Relaxed structures: P21/m ZrS3(001) on Ia-3 In2O3(110)

4 cells of ZrS3(001) on 1 of In2O3(110), with [1-20] along [1-1-1]; the film is strained by −1.3% and −1.3% in the plane and +1.0% along its normal. The learned potential PET-MAD placed the film on the substrate, for up to three pairs of terminations. DFT then relaxed up to 6 Å on each side of the interface, with the rest of the substrate held and the rest of the film rigid, and the same atoms of each slab alone.

The interface (48 In, 72 O, 72 S and 24 Zr atoms), relaxed in r2SCAN+rVV10:
216
Lattice="8.7904 0 0 -2.9301 8.2877 0 0 0 60.48" pbc="T T F"
O 7.971 2.082 6.937
O 5.238 4.043 6.879
O 3.271 1.745 7.109
O 2.665 6.654 7.108
In 1.256 2.319 7.177
In -1.455 4.167 7.299
In 1.458 8.286 7.291
O 0.714 4.318 7.391
O -2.014 6.248 7.411
In 4.649 6.015 7.468
In 4.574 2.972 8.62
O 0.418 7.234 8.805
O 5.415 0.959 8.864
O 0.979 1.196 8.901
In 1.666 5.467 8.881
In 7.533 1.316 8.954
O 3.728 4.884 9.11
O 4.901 7.501 9.104
O 6.699 3.355 9.186
In -1.678 7.342 9.201
O 0.862 4.142 10.4
In 4.191 0.141 10.537
O 3.621 2.295 10.46
O 6.532 5.861 10.704
In 1.471 2.06 10.798
In 4.378 6.213 10.764
O 2.234 6.554 10.8
O 8.112 1.843 11.032
In -1.255 3.996 11.013
O -0.832 8.263 11.085
In 1.661 5.041 12.305
O 5.007 0.755 12.386
O 3.887 4.938 12.446
O 5.007 7.531 12.382
In 4.199 2.83 12.546
In -1.662 6.974 12.546
O 6.29 3.239 12.646
O 1.973 2.9 12.706
O -0.429 5.159 12.709
In 7.129 1.175 12.787
O -0.69 8.175 14.017
O 1.973 6.181 14.081
In 4.199 6.355 14.1
In 4.395 0 14.34
O -0.429 2.224 14.277
In -1.465 4.144 14.34
O 6.29 6.064 14.404
In 1.661 1.933 14.581
O 3.887 2.107 14.6
O 6.55 0.113 14.664
In -1.269 7.113 15.894
O 6.29 3.129 15.971
O -0.429 5.049 16.035
O 3.887 5.387 15.975
In 7.522 1.314 16.135
In 1.661 5.458 16.135
O 1.973 3.35 16.234
O 0.853 0.757 16.298
O 0.853 7.533 16.294
In 4.199 3.247 16.375
O 3.783 8.286 17.606
In 7.129 4.283 17.688
O -2.24 6.439 17.669
O 3.62 1.735 17.865
In 1.465 2.072 17.929
In 4.395 6.216 17.929
O -0.69 2.408 17.993
O 2.24 5.992 18.188
In 1.661 8.149 18.169
O 5.007 4.146 18.252
In 7.522 0.897 19.483
O 0.957 0.794 19.623
O 2.077 3.387 19.56
O -0.853 4.899 19.563
In 4.199 2.83 19.723
In -1.662 6.974 19.723
O 0.429 7.383 19.823
O 5.431 1.015 19.887
O 4.903 7.044 19.883
In 1.269 5.319 19.964
O 5.17 4.031 21.194
O 7.833 2.037 21.258
In 1.269 2.211 21.277
In 4.395 0 21.518
In -1.465 4.144 21.518
O 2.501 6.368 21.454
O 3.36 1.92 21.581
O 0.69 4.257 21.841
In 4.592 6.077 21.758
O -1.973 6.25 21.777
In 4.61 2.973 23.047
O 0.96 1.22 23.139
O 0.411 7.268 23.149
O 5.439 0.888 23.203
In 7.522 1.307 23.273
In 1.665 5.455 23.304
O 4.896 7.481 23.443
O 6.724 3.385 23.471
O 3.779 4.901 23.471
In -1.682 7.386 23.535
O 3.577 2.235 24.728
O 0.808 4.115 24.749
In 4.17 0.115 24.862
O 6.503 5.838 25.009
In 1.452 2.046 25.115
In 4.362 6.204 25.172
O 2.225 6.558 25.162
O 8.115 1.811 25.305
In -1.278 3.99 25.402
O -0.868 8.272 25.462
In 1.67 4.929 26.574
In 4.162 2.836 26.713
O 3.781 4.904 26.725
O 4.867 0.753 26.783
In 6.915 1.052 26.824
In -1.706 6.906 26.768
O 5.089 7.563 26.827
O 6.279 3.1 26.88
O 2.012 2.823 27.036
O -0.344 5.364 27.023
S 7.617 1.456 29.517
S 5.854 5.183 29.526
S 1.772 5.605 29.495
S -1.187 7.674 29.48
S 2.943 1.066 29.569
S 0.007 3.149 29.573
S 4.664 3.505 29.578
S 2.961 7.292 29.58
Zr 0.877 1.255 31.122
Zr 6.731 3.331 31.123
Zr 3.811 5.399 31.121
Zr 0.881 7.457 31.11
S 5.27 1.249 32.032
S 2.339 3.325 32.032
S -0.589 5.397 32.026
S 5.276 7.468 32.029
S 2.342 0.21 32.997
S -0.59 2.283 33.004
S 5.272 4.362 33.012
S 2.336 6.432 33.004
Zr 6.737 0.214 33.916
Zr 3.806 2.286 33.916
Zr 0.876 4.358 33.916
Zr -2.054 6.43 33.916
S -0.004 0.017 35.51
S 4.671 0.399 35.491
S 5.856 2.089 35.51
S 1.741 2.471 35.491
S 2.926 4.161 35.51
S -1.189 4.543 35.491
S -0.004 6.233 35.51
S 4.671 6.614 35.491
S 2.417 0.319 38.56
S 3.606 2.004 38.582
S -0.513 2.391 38.56
S 0.676 4.076 38.582
S 5.347 4.463 38.56
S 6.537 6.148 38.582
S 2.417 6.535 38.56
S 3.606 8.22 38.582
Zr 4.471 0.116 40.156
Zr 1.541 2.188 40.156
Zr -1.389 4.26 40.156
Zr 4.471 6.332 40.156
S 0.076 0.118 41.068
S 5.936 2.19 41.068
S 3.006 4.262 41.068
S 0.076 6.334 41.068
S 3.005 1.152 42.041
S 0.075 3.224 42.041
S 5.936 5.296 42.041
S 3.005 7.368 42.041
Zr 7.401 1.154 42.955
Zr 4.471 3.225 42.955
Zr 1.54 5.297 42.955
Zr -1.39 7.369 42.955
S 0.66 0.956 44.549
S 5.335 1.338 44.529
S 6.52 3.028 44.549
S 2.405 3.41 44.529
S 3.59 5.1 44.549
S -0.525 5.482 44.529
S 0.66 7.172 44.549
S 5.335 7.554 44.529
S 7.201 0.871 47.62
S 3.081 1.258 47.598
S 4.271 2.943 47.62
S 0.151 3.33 47.598
S 1.34 5.015 47.62
S 6.011 5.402 47.598
S -1.59 7.087 47.62
S 3.081 7.474 47.598
Zr 5.135 1.055 49.195
Zr 2.205 3.127 49.195
Zr -0.725 5.199 49.195
Zr 5.135 7.271 49.195
S 0.739 1.056 50.117
S 6.6 3.128 50.117
S 3.67 5.2 50.117
S 0.739 7.272 50.117
S 6.602 0.022 51.071
S 3.672 2.094 51.071
S 0.742 4.165 51.071
S -2.188 6.237 51.071
Zr 2.205 0.023 51.997
Zr -0.725 2.095 51.997
Zr 5.136 4.167 51.997
Zr 2.205 6.239 51.997
S 0.14 0.213 53.575
S 1.333 1.898 53.59
S 6 2.284 53.575
S 7.193 3.97 53.59
S 3.07 4.356 53.575
S 4.263 6.042 53.59
S 0.14 6.428 53.575
S 1.333 8.114 53.59

The strained slab of P21/m ZrS3(001) alone (72 S and 24 Zr atoms), relaxed in r2SCAN+rVV10:
96
Lattice="8.7904 0 0 -2.9301 8.2877 0 0 0 38.4" pbc="T T F"
S 2.92 1.036 7.184
S 7.586 1.418 7.176
S -0.01 3.109 7.184
S 4.656 3.49 7.177
S 5.85 5.18 7.184
S 1.726 5.562 7.176
S 2.92 7.253 7.184
S -1.204 7.633 7.177
Zr 0.856 1.224 8.762
Zr 6.716 3.296 8.762
Zr 3.786 5.368 8.762
Zr 0.856 7.44 8.762
S 5.252 1.225 9.677
S 2.321 3.297 9.677
S -0.609 5.369 9.677
S 5.252 7.441 9.677
S 2.321 0.188 10.648
S -0.609 2.26 10.648
S 5.251 4.332 10.647
S 2.321 6.403 10.648
Zr 6.717 0.188 11.562
Zr 3.787 2.26 11.562
Zr 0.857 4.332 11.562
Zr -2.073 6.404 11.562
S 4.652 0.372 13.136
S 1.722 2.444 13.136
S -1.208 4.516 13.136
S 4.652 6.588 13.136
S 5.837 2.062 13.156
S 2.907 4.134 13.156
S -0.024 6.206 13.156
S 5.837 8.278 13.156
S 2.398 0.292 16.205
S 3.587 1.977 16.227
S -0.533 2.364 16.205
S 0.657 4.049 16.227
S 5.328 4.436 16.205
S 6.517 6.121 16.227
S 2.398 6.508 16.205
S 3.587 8.193 16.227
Zr 4.452 0.089 17.802
Zr 1.522 2.161 17.802
Zr -1.408 4.233 17.802
Zr 4.452 6.305 17.802
S 0.056 0.092 18.714
S 5.916 2.164 18.714
S 2.986 4.236 18.714
S 0.056 6.308 18.714
S 2.986 1.125 19.686
S 0.056 3.197 19.686
S 5.916 5.269 19.686
S 2.986 7.341 19.686
Zr 7.381 1.127 20.6
Zr 4.451 3.199 20.6
Zr 1.521 5.271 20.6
Zr -1.409 7.343 20.6
S 0.641 0.929 22.194
S 5.316 1.311 22.175
S 6.501 3.001 22.194
S 2.386 3.383 22.175
S 3.571 5.073 22.194
S -0.544 5.455 22.175
S 0.641 7.145 22.194
S 5.316 7.527 22.175
S 3.062 1.232 25.244
S 0.132 3.304 25.244
S 5.992 5.375 25.244
S 3.062 7.447 25.244
S 7.181 0.844 25.266
S 4.251 2.916 25.266
S 1.321 4.988 25.266
S -1.609 7.06 25.266
Zr 5.116 1.028 26.84
Zr 2.186 3.1 26.84
Zr -0.744 5.172 26.84
Zr 5.116 7.244 26.84
S 0.72 1.029 27.763
S 6.58 3.101 27.763
S 3.65 5.173 27.763
S 0.72 7.245 27.763
S 3.653 2.067 28.717
S 0.722 4.139 28.717
S 6.583 6.211 28.717
S 3.653 8.283 28.717
Zr 8.046 2.068 29.642
Zr 5.116 4.14 29.642
Zr 2.186 6.212 29.642
Zr -0.744 8.284 29.642
S 0.12 0.186 31.22
S 1.314 1.872 31.235
S 5.98 2.258 31.22
S 7.174 3.944 31.235
S 3.05 4.33 31.22
S 4.244 6.016 31.235
S 0.12 6.402 31.22
S 1.314 8.088 31.235

The interface (48 In, 72 O, 72 S and 24 Zr atoms), relaxed in r2SCAN+rVV10:
216
Lattice="8.7904 0 0 -2.9301 8.2877 0 0 0 60.48" pbc="T T F"
O 0.902 1.306 6.935
O 0.32 7.02 6.927
O 5.418 1.057 7.035
O 3.664 4.838 7.105
In 7.545 1.299 7.235
In 4.798 3.086 7.151
O 6.845 3.385 7.181
In 1.691 5.518 7.201
O 5 7.516 7.225
In -1.684 7.495 7.373
O 0.865 4.147 8.515
In 4.213 0.156 8.551
O 3.604 2.319 8.671
In 1.469 2.082 8.849
O 6.551 5.867 8.803
In 4.423 6.233 8.791
O 2.29 6.598 8.947
In -1.246 4.022 9.099
O 2.134 0.012 9.202
O -0.659 1.901 9.233
In 1.678 5.042 10.436
O 5.002 0.757 10.491
O 3.889 4.952 10.511
O 5.015 7.529 10.496
In 4.196 2.835 10.698
In -1.663 6.976 10.661
O 1.969 2.919 10.826
O 6.278 3.258 10.763
O -0.416 5.165 10.812
In 7.112 1.171 10.922
O -0.69 8.175 12.125
O 1.973 6.181 12.189
In 4.199 6.355 12.208
In 4.395 0 12.449
O -0.429 2.224 12.385
In -1.465 4.144 12.449
O 6.29 6.064 12.512
In 1.661 1.933 12.689
O 3.887 2.107 12.708
O 6.55 0.113 12.772
In -1.269 7.113 14.002
O 6.29 3.129 14.079
O -0.429 5.049 14.143
O 3.887 5.387 14.083
In 7.522 1.314 14.243
In 1.661 5.458 14.243
O 1.973 3.35 14.343
O 0.853 0.757 14.407
O 0.853 7.533 14.403
In 4.199 3.247 14.484
O 3.783 8.286 15.714
In 7.129 4.283 15.797
O -2.24 6.439 15.778
O 3.62 1.735 15.974
In 1.465 2.072 16.037
In 4.395 6.216 16.037
O -0.69 2.408 16.101
O 2.24 5.992 16.297
In 1.661 8.149 16.278
O 5.007 4.146 16.361
In 7.522 0.897 17.591
O 0.957 0.794 17.732
O 2.077 3.387 17.668
O -0.853 4.899 17.672
In 4.199 2.83 17.832
In -1.662 6.974 17.832
O 0.429 7.383 17.931
O 5.431 1.015 17.995
O 4.903 7.044 17.991
In 1.269 5.319 18.072
O 5.17 4.031 19.303
O 7.833 2.037 19.366
In 1.269 2.211 19.385
In 4.395 0 19.626
In -1.465 4.144 19.626
O 2.501 6.368 19.562
O 3.36 1.92 19.69
O 0.69 4.257 19.949
In 4.592 6.077 19.867
O -1.973 6.25 19.886
In 4.592 2.969 21.18
O 5.431 0.905 21.321
O 0.957 1.243 21.261
O 0.429 7.272 21.257
In 7.522 1.314 21.42
In 1.661 5.458 21.42
O 4.903 7.494 21.52
O 6.713 3.389 21.58
O 3.783 4.901 21.584
In -1.661 7.391 21.661
O 3.608 2.298 22.931
O 0.838 4.169 22.884
In 4.186 0.146 22.951
In 1.46 2.083 23.17
O 6.559 5.878 23.168
In 4.411 6.221 23.199
O 2.256 6.57 23.26
In -1.257 4.005 23.428
O 8.102 1.856 23.5
O 2.066 0.001 23.564
O 5.04 0.79 24.772
In 1.681 5.087 24.762
O 5.049 7.554 24.847
O 3.893 4.936 24.861
In 4.199 2.835 24.997
O 1.966 2.949 25.067
O 6.305 3.203 25.105
In -1.674 6.966 25.083
O -0.414 5.195 25.169
In 7.162 1.185 25.343
O 2.016 6.193 26.543
In 4.147 6.419 26.482
O -0.71 8.124 26.556
In 1.46 8.266 26.642
In -1.456 4.154 26.669
In 1.691 1.838 26.786
O -0.34 2.378 26.802
O 6.128 5.808 26.856
O 3.783 2.07 27.014
O 6.492 0.106 27.094
S 1.063 1.5 29.532
S 5.701 1.871 29.546
S 6.875 3.566 29.459
S 2.758 3.959 29.507
S 3.953 5.645 29.462
S -0.159 6.025 29.494
S 1.026 7.715 29.495
S 5.71 8.118 29.503
Zr 7.762 1.696 31.08
Zr 4.825 3.768 31.07
Zr 1.904 5.838 31.071
Zr -1.03 7.896 31.085
S 3.368 1.692 31.992
S 0.436 3.768 31.989
S 6.295 5.834 31.987
S 3.37 7.909 31.988
S 0.437 0.657 32.968
S 6.296 2.736 32.962
S 3.366 4.802 32.961
S 0.442 6.869 32.967
Zr 4.834 0.658 33.874
Zr 1.904 2.73 33.874
Zr -1.027 4.802 33.874
Zr 4.834 6.874 33.874
S 2.768 0.842 35.449
S -0.162 2.914 35.449
S 5.699 4.986 35.449
S 2.768 7.058 35.449
S 6.883 0.46 35.468
S 3.953 2.532 35.468
S 1.023 4.604 35.468
S -1.907 6.676 35.468
S 4.634 0.375 38.54
S 0.514 0.762 38.518
S 1.703 2.447 38.54
S 6.374 2.834 38.518
S -1.227 4.519 38.54
S 3.444 4.906 38.518
S 4.634 6.591 38.54
S 0.514 6.978 38.518
Zr 2.568 0.559 40.114
Zr -0.362 2.631 40.114
Zr 5.499 4.703 40.114
Zr 2.568 6.775 40.114
S 6.963 0.562 41.026
S 4.033 2.634 41.026
S 1.103 4.706 41.026
S -1.827 6.777 41.026
S 1.102 1.595 41.999
S 6.963 3.667 41.999
S 4.033 5.739 41.999
S 1.102 7.811 41.999
Zr 5.498 1.597 42.912
Zr 2.568 3.669 42.912
Zr -0.362 5.741 42.912
Zr 5.498 7.813 42.912
S 7.548 1.399 44.506
S 3.433 1.781 44.487
S 4.618 3.471 44.506
S 0.502 3.853 44.487
S 1.687 5.543 44.506
S 6.363 5.925 44.487
S -1.243 7.615 44.506
S 3.433 7.997 44.487
S 5.298 1.315 47.578
S 1.178 1.702 47.556
S 2.368 3.386 47.578
S 7.039 3.773 47.556
S -0.563 5.458 47.578
S 4.108 5.845 47.556
S 5.298 7.53 47.578
S 1.178 7.917 47.556
Zr 3.233 1.499 49.152
Zr 0.302 3.571 49.152
Zr 6.163 5.642 49.152
Zr 3.233 7.714 49.152
S 7.627 1.499 50.075
S 4.697 3.571 50.075
S 1.767 5.643 50.075
S -1.164 7.715 50.075
S 4.699 0.465 51.029
S 1.769 2.537 51.029
S -1.161 4.609 51.029
S 4.699 6.681 51.029
Zr 0.302 0.467 51.955
Zr 6.163 2.538 51.955
Zr 3.233 4.61 51.955
Zr 0.302 6.682 51.955
S 2.361 0.27 53.548
S 7.027 0.656 53.532
S -0.57 2.342 53.548
S 4.097 2.728 53.532
S 5.291 4.414 53.548
S 1.167 4.8 53.532
S 2.36 6.486 53.548
S -1.763 6.872 53.532
